Relaxed structures: P42/nmc ZrO2(001) on P21/c Sr2B2O5(101)

6 cells of ZrO2(001) on 1 of Sr2B2O5(101), with [110] along [010]; the film is strained by +4.9% and −4.9% in the plane and +0.5% along its normal. The learned potential PET-MAD placed the film on the substrate, for up to three pairs of terminations. DFT then relaxed up to 6 Å on each side of the interface, with the rest of the substrate held and the rest of the film rigid, and the same atoms of each slab alone.

The interface (24 B, 144 O, 24 Sr and 42 Zr atoms), relaxed in r2SCAN+rVV10:
234
Lattice="5.3353 0 0 0 14.5063 0 0 0 51.2" pbc="T T F"
Sr 2.316 1.509 6.639
Sr 0.432 8.915 6.724
O 4.33 10.715 7.396
O 3.526 14.148 7.407
O 0.409 0.541 7.536
O 3.634 3.136 7.607
O 4.114 7.587 7.601
B 4.852 14.014 7.603
B 2.725 4.126 7.821
B 3.022 6.789 7.755
B 0.073 11.396 7.847
O 1.399 3.883 7.931
O 3.294 5.431 7.916
O 1.784 7.341 7.881
O 0.1 12.792 8.027
O 1.244 10.739 8.138
Sr 3.052 9.409 9.103
Sr 0.224 5.843 9.184
Sr 5.205 2.282 9.255
Sr 2.188 13.259 9.337
O 3.579 0.937 10.536
O 4.205 4.116 10.644
O 1.223 0.699 10.736
B 2.355 1.454 10.743
O 4.799 7.733 10.651
B 2.857 4.104 10.784
O 3.782 12.13 10.767
O 2.11 2.861 10.855
O 2.048 5.186 10.934
B 0.216 8.837 10.87
O 4.761 10.042 10.862
B 4.957 11.451 10.887
O 1.561 8.9 11.039
O 0.796 12.054 11.121
Sr 4.854 14.068 12.148
Sr 2.909 7.126 12.29
Sr 2.426 10.833 12.456
Sr 0.482 3.891 12.599
O 4.517 5.903 13.691
O 3.74 9.045 13.744
O 3.22 0.552 13.903
O 4.203 2.664 13.916
B 0.372 6.5 13.916
B 5.088 9.104 13.899
O 3.176 12.738 13.851
B 3.039 1.961 13.972
O 1.536 5.796 13.972
O 0.552 7.909 13.985
O 0.508 10.229 14.037
B 2.42 13.863 13.989
O 1.073 13.922 14.144
O 1.849 2.558 14.197
Sr 3.149 4.57 15.289
Sr 5.094 12.134 15.432
Sr 0.241 1.335 15.598
Sr 2.186 8.899 15.74
O 3.486 10.911 16.832
O 4.263 14.053 16.885
O 4.827 3.24 16.993
O 4.783 5.56 17.045
B 2.916 14.112 17.04
B 0.248 4.365 17.131
B 4.964 6.969 17.113
O 3.8 7.673 17.058
O 1.132 10.805 17.114
B 2.296 11.508 17.058
O 2.116 12.917 17.126
O 2.16 0.731 17.178
O 1.595 4.424 17.286
O 0.819 7.566 17.339
Sr 4.854 9.578 18.431
Sr 2.909 2.636 18.573
Sr 2.426 6.343 18.739
Sr 0.482 13.907 18.882
O 4.507 1.426 19.982
O 3.771 4.579 19.988
O 3.202 8.294 20.07
O 3.213 10.621 20.132
B 0.357 2.012 20.216
B 5.115 4.632 20.179
B 2.436 9.409 20.236
O 1.53 1.329 20.296
O 0.555 3.426 20.268
B 2.995 12.018 20.274
O 4.143 12.757 20.253
O 0.541 5.739 20.354
O 1.091 9.449 20.409
O 1.791 12.572 20.528
Sr 3.109 0.098 21.654
Sr 5.118 7.725 21.762
Sr 2.275 4.33 21.876
Sr 0.13 11.286 21.913
O 3.468 6.363 22.981
O 3.998 9.523 22.981
O 3.935 3.152 23.162
B 2.245 6.897 23.245
O 1.935 8.248 23.241
B 2.679 9.49 23.224
O 4.876 0.984 23.345
O 1.185 6.031 23.391
O 1.909 10.596 23.45
O 4.687 13.165 23.448
B 0.211 14.226 23.527
O 1.548 14.164 23.602
B 4.626 2.229 23.856
Sr 4.741 5.088 24.501
Sr 2.783 12.354 24.661
O 5.137 2.616 25.108
O 3.902 0.78 26.775
O 1.813 3.545 26.764
O 4.295 5.93 26.783
O 1.519 8.325 26.834
O 3.936 10.878 26.793
O 1.423 12.968 26.803
Zr 0.098 2.237 27.046
Zr 2.98 4.647 27.845
Zr 0.233 7.145 27.81
Zr 2.769 9.54 27.833
Zr 0.021 11.931 27.81
Zr 2.607 14.35 27.866
O 1.006 0.999 28.408
O 4.595 3.475 28.391
O 1.546 5.891 28.694
O 4.173 8.323 28.667
O 1.305 10.67 28.692
O 4.048 13.13 28.772
O 3.671 0.955 29.475
O 1.934 3.582 29.473
O 4.202 5.849 29.481
O 1.497 8.298 29.485
O 4.017 10.699 29.472
O 1.385 13.159 29.492
Zr 0.308 4.589 30.218
Zr 5.307 14.469 30.219
Zr 0.128 9.537 30.394
Zr 2.828 7.053 30.484
Zr 2.798 12.011 30.513
Zr 2.807 2.272 30.663
O 1.297 1.038 31.38
O 4.324 3.504 31.374
O 1.382 5.859 31.399
O 4.155 8.345 31.405
O 1.439 10.712 31.41
O 4.237 13.198 31.427
O 4.041 1.138 32.089
O 1.571 3.413 32.089
O 3.972 6.007 32.12
O 1.512 8.272 32.087
O 4.09 10.788 32.079
O 1.639 13.048 32.128
Zr 0.131 2.28 33.079
Zr 2.799 4.698 33.079
Zr 0.131 7.116 33.079
Zr 2.799 9.533 33.079
Zr 0.131 11.951 33.079
Zr 2.799 14.369 33.079
O 1.467 1.074 34.094
O 4.135 3.492 34.094
O 1.467 5.909 34.094
O 4.135 8.327 34.094
O 1.467 10.745 34.094
O 4.135 13.162 34.094
O 4.136 1.074 34.678
O 1.468 3.492 34.678
O 4.136 5.909 34.678
O 1.468 8.327 34.678
O 4.136 10.745 34.678
O 1.468 13.163 34.678
Zr 2.799 2.281 35.694
Zr 0.131 4.699 35.694
Zr 2.799 7.117 35.694
Zr 0.131 9.534 35.694
Zr 2.799 11.952 35.694
Zr 0.131 14.37 35.694
O 1.467 1.071 36.709
O 4.135 3.489 36.709
O 1.467 5.907 36.709
O 4.135 8.325 36.709
O 1.467 10.742 36.709
O 4.135 13.16 36.709
O 4.134 1.071 37.291
O 1.466 3.489 37.291
O 4.134 5.907 37.291
O 1.466 8.325 37.291
O 4.134 10.742 37.291
O 1.466 13.16 37.291
Zr 0.131 2.28 38.307
Zr 2.799 4.698 38.307
Zr 0.131 7.116 38.307
Zr 2.799 9.533 38.307
Zr 0.131 11.951 38.307
Zr 2.799 14.369 38.307
O 1.47 1.077 39.298
O 4.138 3.495 39.298
O 1.47 5.913 39.298
O 4.138 8.33 39.298
O 1.47 10.748 39.298
O 4.138 13.166 39.298
O 4.132 1.075 39.962
O 1.465 3.493 39.962
O 4.132 5.91 39.962
O 1.465 8.328 39.962
O 4.132 10.746 39.962
O 1.465 13.163 39.962
Zr 2.783 2.273 40.949
Zr 0.115 4.691 40.949
Zr 2.783 7.109 40.949
Zr 0.115 9.526 40.949
Zr 2.783 11.944 40.949
Zr 0.115 14.362 40.949
O 1.468 1.051 41.907
O 4.135 3.468 41.907
O 1.468 5.886 41.907
O 4.135 8.304 41.907
O 1.468 10.722 41.907
O 4.135 13.139 41.907
O 4.147 1.048 42.685
O 1.479 3.466 42.685
O 4.147 5.883 42.685
O 1.479 8.301 42.685
O 4.147 10.719 42.685
O 1.479 13.137 42.685
Zr 0.145 2.257 43.61
Zr 2.813 4.675 43.61
Zr 0.145 7.092 43.61
Zr 2.813 9.51 43.61
Zr 0.145 11.928 43.61
Zr 2.813 14.345 43.61
O 1.479 1.05 44.551
O 4.147 3.467 44.551
O 1.479 5.885 44.551
O 4.147 8.303 44.551
O 1.479 10.721 44.551
O 4.147 13.138 44.551

The strained slab of P42/nmc ZrO2(001) alone (84 O and 42 Zr atoms), relaxed in r2SCAN+rVV10:
126
Lattice="5.3353 0 0 0 14.5063 0 0 0 32" pbc="T T F"
O 4.868 1.506 7.118
O 2.199 3.924 7.119
O 4.869 6.341 7.117
O 2.199 8.759 7.119
O 4.867 11.178 7.118
O 2.199 13.595 7.119
Zr 3.538 0.368 8.027
Zr 0.87 2.786 8.027
Zr 3.539 5.203 8.026
Zr 0.87 7.621 8.028
Zr 3.538 10.039 8.026
Zr 0.87 12.457 8.027
O 2.01 1.391 8.917
O 4.676 3.808 8.918
O 2.011 6.226 8.917
O 4.676 8.643 8.918
O 2.01 11.061 8.917
O 4.676 13.478 8.919
O 4.389 1.272 9.863
O 1.719 3.69 9.864
O 4.391 6.109 9.862
O 1.719 8.524 9.864
O 4.388 10.943 9.863
O 1.719 13.361 9.864
Zr 2.83 2.247 10.797
Zr 0.162 4.665 10.799
Zr 2.831 7.082 10.796
Zr 0.162 9.5 10.799
Zr 2.83 11.918 10.796
Zr 0.162 14.336 10.799
O 1.471 1.099 11.764
O 4.137 3.516 11.764
O 1.472 5.934 11.764
O 4.136 8.351 11.764
O 1.471 10.77 11.763
O 4.135 13.187 11.764
O 4.094 1.091 12.435
O 1.425 3.511 12.436
O 4.095 5.926 12.434
O 1.423 8.347 12.436
O 4.095 10.762 12.435
O 1.423 13.182 12.436
Zr 0.09 2.299 13.427
Zr 2.757 4.717 13.427
Zr 0.09 7.134 13.427
Zr 2.757 9.552 13.427
Zr 0.09 11.97 13.427
Zr 2.757 14.387 13.427
O 1.426 1.092 14.441
O 4.093 3.51 14.441
O 1.426 5.928 14.441
O 4.093 8.345 14.441
O 1.426 10.763 14.441
O 4.093 13.181 14.441
O 4.094 1.093 15.026
O 1.426 3.51 15.026
O 4.094 5.928 15.026
O 1.426 8.346 15.026
O 4.094 10.764 15.026
O 1.426 13.181 15.026
Zr 2.757 2.3 16.041
Zr 0.089 4.717 16.041
Zr 2.757 7.135 16.041
Zr 0.089 9.553 16.041
Zr 2.757 11.971 16.041
Zr 0.089 14.388 16.041
O 1.425 1.09 17.057
O 4.093 3.508 17.057
O 1.425 5.926 17.057
O 4.093 8.343 17.057
O 1.425 10.761 17.057
O 4.093 13.179 17.057
O 4.092 1.09 17.639
O 1.424 3.508 17.639
O 4.092 5.925 17.639
O 1.424 8.343 17.639
O 4.092 10.761 17.639
O 1.424 13.178 17.639
Zr 0.09 2.299 18.654
Zr 2.757 4.717 18.654
Zr 0.09 7.134 18.654
Zr 2.757 9.552 18.654
Zr 0.09 11.97 18.654
Zr 2.757 14.387 18.654
O 1.429 1.096 19.645
O 4.096 3.514 19.645
O 1.429 5.931 19.645
O 4.096 8.349 19.645
O 1.429 10.767 19.645
O 4.096 13.184 19.645
O 4.09 1.093 20.309
O 1.423 3.511 20.309
O 4.09 5.929 20.309
O 1.423 8.347 20.309
O 4.09 10.764 20.309
O 1.423 13.182 20.309
Zr 2.741 2.292 21.297
Zr 0.073 4.71 21.297
Zr 2.741 7.127 21.297
Zr 0.073 9.545 21.297
Zr 2.741 11.963 21.297
Zr 0.073 14.38 21.297
O 1.426 1.069 22.255
O 4.094 3.487 22.255
O 1.426 5.905 22.255
O 4.094 8.322 22.255
O 1.426 10.74 22.255
O 4.094 13.158 22.255
O 4.105 1.067 23.033
O 1.437 3.484 23.033
O 4.105 5.902 23.033
O 1.437 8.32 23.033
O 4.105 10.738 23.033
O 1.437 13.155 23.033
Zr 0.103 2.276 23.957
Zr 2.771 4.693 23.957
Zr 0.103 7.111 23.957
Zr 2.771 9.529 23.957
Zr 0.103 11.946 23.957
Zr 2.771 14.364 23.957
O 1.437 1.068 24.898
O 4.105 3.486 24.898
O 1.437 5.904 24.898
O 4.105 8.322 24.898
O 1.437 10.739 24.898
O 4.105 13.157 24.898
